Relaxed structures: P4/nmm PbClF(001) on P63/mmc InSe(0001)

5 cells of PbClF(001) on 6 of InSe(0001), with [100] along [11-20]; the film is strained by +2.4% and −1.5% in the plane and −0.3% along its normal. The learned potential PET-MAD placed the film on the substrate, for up to three pairs of terminations. DFT then relaxed up to 6 Å on each side of the interface, with the rest of the substrate held and the rest of the film rigid, and the same atoms of each slab alone.

The interface (30 Cl, 30 F, 36 In, 30 Pb and 36 Se atoms), relaxed in r2SCAN+rVV10:
162
Lattice="4.0256 0 0 0 20.9178 0 0 0 60.48" pbc="T T F"
Se 0.006 2.33 7.795
Se 2.019 5.816 7.795
Se 0.006 9.303 7.795
Se 2.019 12.789 7.795
Se 0.006 16.275 7.795
Se 2.019 19.762 7.795
In 2.019 1.17 9.064
In 0.006 4.656 9.064
In 2.019 8.142 9.064
In 0.006 11.629 9.064
In 2.019 15.115 9.064
In 0.006 18.601 9.064
In 2.013 1.162 11.862
In 0 4.648 11.862
In 2.013 8.135 11.862
In 0 11.621 11.862
In 2.013 15.107 11.862
In 0 18.594 11.862
Se 0 2.324 13.129
Se 2.013 5.811 13.129
Se 0 9.297 13.129
Se 2.013 12.783 13.129
Se 0 16.269 13.129
Se 2.013 19.756 13.129
Se 2.013 1.162 16.258
Se 0 4.648 16.258
Se 2.013 8.135 16.258
Se 0 11.621 16.258
Se 2.013 15.107 16.258
Se 0 18.594 16.258
In 0 2.324 17.526
In 2.013 5.811 17.526
In 0 9.297 17.526
In 2.013 12.783 17.526
In 0 16.269 17.526
In 2.013 19.756 17.526
In 0 2.324 20.317
In 2.013 5.811 20.317
In 0 9.297 20.317
In 2.013 12.783 20.317
In 0 16.269 20.317
In 2.013 19.756 20.317
Se 2.013 1.162 21.585
Se 0 4.648 21.585
Se 2.013 8.135 21.585
Se 0 11.621 21.585
Se 2.013 15.107 21.585
Se 0 18.594 21.585
Se 0 2.324 24.714
Se 2.013 5.811 24.714
Se 0 9.297 24.714
Se 2.013 12.783 24.714
Se 0 16.269 24.714
Se 2.013 19.756 24.714
In 2.01 1.162 25.995
In 0.002 4.652 25.992
In 2.01 8.136 25.973
In 0.003 11.622 25.964
In 2.01 15.105 25.961
In 0.002 18.596 25.985
In 0.026 11.636 28.73
In 1.986 15.084 28.733
In 1.998 1.151 28.804
In 0.015 4.663 28.799
In 1.986 8.152 28.751
In 0.013 18.574 28.781
Se 3.992 9.325 29.993
Se 2.047 12.77 30.001
Se 3.99 16.227 29.999
Se 4.005 2.332 30.068
Se 2.034 5.847 30.054
Se 2.033 19.726 30.064
Cl 0.793 0.352 33.193
Cl 0.779 4.503 33.203
Cl 0.85 8.666 33.283
Cl 0.749 12.899 33.264
Cl 0.844 17.126 33.256
Pb 2.833 2.421 34.248
Pb 2.805 6.587 34.267
Pb 2.817 10.787 34.301
Pb 2.82 14.98 34.291
Pb 2.8 19.175 34.258
F 2.814 0.353 35.732
F 0.799 2.428 35.737
F 2.814 4.51 35.731
F 0.808 6.591 35.749
F 2.823 8.702 35.747
F 2.807 12.894 35.746
F 0.803 14.988 35.745
F 2.824 17.08 35.741
F 0.802 10.798 35.75
F 0.806 19.183 35.75
Pb 0.802 0.345 37.202
Pb 0.803 4.507 37.206
Pb 0.804 8.687 37.215
Pb 0.801 12.892 37.229
Pb 0.805 17.094 37.207
Cl 2.816 2.431 38.248
Cl 2.816 6.614 38.248
Cl 2.816 10.798 38.248
Cl 2.816 14.981 38.248
Cl 2.816 19.165 38.248
Cl 0.797 0.34 40.387
Cl 0.797 4.524 40.387
Cl 0.797 8.707 40.387
Cl 0.797 12.891 40.387
Cl 0.797 17.074 40.387
Pb 2.813 2.432 41.426
Pb 2.813 6.615 41.426
Pb 2.813 10.799 41.426
Pb 2.813 14.982 41.426
Pb 2.813 19.166 41.426
F 2.812 0.339 42.895
F 0.803 2.431 42.91
F 2.812 4.522 42.895
F 0.803 6.614 42.91
F 2.812 8.706 42.895
F 0.803 10.798 42.91
F 2.812 12.889 42.895
F 0.803 14.982 42.91
F 2.812 17.073 42.895
F 0.803 19.165 42.91
Pb 0.801 0.34 44.379
Pb 0.801 4.523 44.379
Pb 0.801 8.707 44.379
Pb 0.801 12.89 44.379
Pb 0.801 17.074 44.379
Cl 2.816 2.431 45.418
Cl 2.816 6.614 45.418
Cl 2.816 10.798 45.418
Cl 2.816 14.981 45.418
Cl 2.816 19.165 45.418
Cl 0.797 0.34 47.557
Cl 0.797 4.524 47.557
Cl 0.797 8.707 47.557
Cl 0.797 12.891 47.557
Cl 0.797 17.074 47.557
Pb 2.812 2.433 48.616
Pb 2.812 6.617 48.616
Pb 2.812 10.8 48.616
Pb 2.812 14.984 48.616
Pb 2.812 19.168 48.616
F 2.813 0.344 50.09
F 0.803 2.442 50.102
F 2.813 4.527 50.09
F 0.803 6.625 50.102
F 2.813 8.711 50.09
F 0.803 10.809 50.102
F 2.813 12.894 50.09
F 0.803 14.992 50.102
F 2.813 17.078 50.09
F 0.803 19.176 50.102
Pb 0.799 0.325 51.584
Pb 0.799 4.509 51.584
Pb 0.799 8.692 51.584
Pb 0.799 12.876 51.584
Pb 0.799 17.059 51.584
Cl 2.828 2.444 52.662
Cl 2.828 6.627 52.662
Cl 2.828 10.811 52.662
Cl 2.828 14.994 52.662
Cl 2.828 19.178 52.662

The strained slab of P4/nmm PbClF(001) alone (30 Cl, 30 F and 30 Pb atoms), relaxed in r2SCAN+rVV10:
90
Lattice="4.0256 0 0 0 20.9178 0 0 0 33.6" pbc="T T F"
Cl 0.803 0.362 7.088
Cl 0.802 4.543 7.09
Cl 0.799 8.726 7.082
Cl 0.802 12.914 7.084
Cl 0.804 17.1 7.088
Pb 2.812 2.402 8.155
Pb 2.811 6.584 8.155
Pb 2.811 10.77 8.15
Pb 2.812 14.956 8.155
Pb 2.812 19.138 8.157
F 2.813 0.347 9.623
F 0.803 2.429 9.631
F 2.815 4.529 9.624
F 0.802 6.612 9.63
F 2.814 8.715 9.616
F 0.803 10.798 9.627
F 2.813 12.899 9.622
F 0.802 14.983 9.63
F 2.814 17.086 9.623
F 0.803 19.167 9.634
Pb 0.802 0.335 11.102
Pb 0.802 4.519 11.099
Pb 0.802 8.704 11.094
Pb 0.802 12.887 11.098
Pb 0.802 17.07 11.1
Cl 2.816 2.432 12.146
Cl 2.816 6.616 12.146
Cl 2.816 10.799 12.146
Cl 2.816 14.983 12.146
Cl 2.816 19.166 12.146
Cl 0.798 0.341 14.284
Cl 0.798 4.525 14.284
Cl 0.798 8.709 14.284
Cl 0.798 12.892 14.284
Cl 0.798 17.076 14.284
Pb 2.813 2.433 15.323
Pb 2.813 6.617 15.323
Pb 2.813 10.8 15.323
Pb 2.813 14.984 15.323
Pb 2.813 19.167 15.323
F 2.812 0.34 16.793
F 0.803 2.432 16.808
F 2.812 4.524 16.793
F 0.803 6.616 16.808
F 2.812 8.707 16.793
F 0.803 10.8 16.808
F 2.812 12.891 16.793
F 0.803 14.983 16.808
F 2.812 17.074 16.793
F 0.803 19.167 16.808
Pb 0.801 0.341 18.276
Pb 0.801 4.525 18.276
Pb 0.801 8.708 18.276
Pb 0.801 12.892 18.276
Pb 0.801 17.075 18.276
Cl 2.816 2.432 19.316
Cl 2.816 6.616 19.316
Cl 2.816 10.799 19.316
Cl 2.816 14.983 19.316
Cl 2.816 19.166 19.316
Cl 0.798 0.341 21.455
Cl 0.798 4.525 21.455
Cl 0.798 8.709 21.455
Cl 0.798 12.892 21.455
Cl 0.798 17.076 21.455
Pb 2.812 2.435 22.513
Pb 2.812 6.618 22.513
Pb 2.812 10.802 22.513
Pb 2.812 14.985 22.513
Pb 2.812 19.169 22.513
F 2.813 0.345 23.988
F 0.803 2.443 23.999
F 2.813 4.529 23.988
F 0.803 6.627 23.999
F 2.813 8.712 23.988
F 0.803 10.81 23.999
F 2.813 12.896 23.988
F 0.803 14.994 23.999
F 2.813 17.079 23.988
F 0.803 19.177 23.999
Pb 0.799 0.327 25.482
Pb 0.799 4.51 25.482
Pb 0.799 8.694 25.482
Pb 0.799 12.877 25.482
Pb 0.799 17.061 25.482
Cl 2.828 2.445 26.559
Cl 2.828 6.629 26.559
Cl 2.828 10.812 26.559
Cl 2.828 14.996 26.559
Cl 2.828 19.179 26.559
